Relaxed structures: P4/mmm MnIr(101) on Fd-3m LaRh2(111)

1 cell of MnIr(101) on 1 of LaRh2(111), with [1-1-1] along [10-1]; the film is strained by +3.4% and −1.1% in the plane and −1.3% along its normal. The learned potential PET-MAD placed the film on the substrate, for up to three pairs of terminations. DFT then relaxed up to 6 Å on each side of the interface, with the rest of the substrate held and the rest of the film rigid, and the same atoms of each slab alone.

The interface (12 Ir, 6 La, 12 Mn and 12 Rh atoms), relaxed in r2SCAN+rVV10:
42
Lattice="5.3938 0 0 -2.6969 4.6712 0 0 0 38.4" pbc="T T F"
La 0.008 3.122 6.568
Rh 1.337 0.762 8.013
Rh 4.074 0.768 8.02
Rh 2.703 3.136 8.019
La -0.001 3.112 9.764
Rh 2.698 1.554 10.141
La 2.694 4.67 10.762
Rh 2.697 0 12.401
Rh -1.348 2.336 12.401
Rh 1.348 2.336 12.401
La 0.004 0.003 14.072
Rh -0.003 3.114 14.586
La 2.704 1.562 15.182
Rh -0.015 1.566 16.788
Rh -1.359 3.881 16.768
Rh 1.327 3.882 16.767
La 2.652 1.537 18.489
Rh 2.616 4.648 18.955
Mn -0.16 3.059 20.913
Mn 1.165 0.709 21.129
Ir 3.896 0.728 21.078
Ir 2.545 3.052 21.076
Ir 1.127 2.254 23.234
Mn 3.838 2.252 23.223
Ir -0.209 4.574 23.232
Mn 2.475 4.575 23.264
Ir -0.309 1.418 25.415
Mn 2.383 1.413 25.388
Ir -1.656 3.749 25.416
Mn 1.036 3.75 25.405
Mn 0.944 0.585 27.571
Ir 3.641 0.585 27.571
Mn -0.405 2.921 27.571
Ir 2.292 2.921 27.571
Ir 0.815 2.068 29.718
Mn 3.512 2.068 29.718
Ir -0.533 4.404 29.718
Mn 2.164 4.404 29.718
Ir -0.661 1.216 31.864
Mn 2.036 1.216 31.864
Ir -2.01 3.551 31.864
Mn 0.687 3.551 31.864

The strained slab of P4/mmm MnIr(101) alone (12 Ir and 12 Mn atoms), relaxed in r2SCAN+rVV10:
24
Lattice="5.3938 0 0 -2.6969 4.6712 0 0 0 24" pbc="T T F"
Mn 0.914 0.529 6.532
Mn -0.435 2.865 6.532
Ir 3.624 0.531 6.642
Ir 2.275 2.867 6.642
Mn 3.549 2.046 8.743
Mn 2.201 4.381 8.743
Ir 0.843 2.044 8.753
Ir -0.506 4.379 8.753
Ir -0.605 1.204 10.914
Mn 2.089 1.205 10.907
Ir -1.953 3.54 10.914
Mn 0.74 3.54 10.907
Mn 0.632 0.366 13.073
Ir 3.329 0.366 13.073
Mn -0.716 2.702 13.073
Ir 1.981 2.702 13.073
Ir 0.504 1.849 15.22
Mn 3.201 1.849 15.22
Ir -0.845 4.185 15.22
Mn 1.852 4.185 15.22
Mn 1.724 0.996 17.366
Ir 4.421 0.996 17.366
Mn 0.375 3.332 17.366
Ir 3.072 3.332 17.366
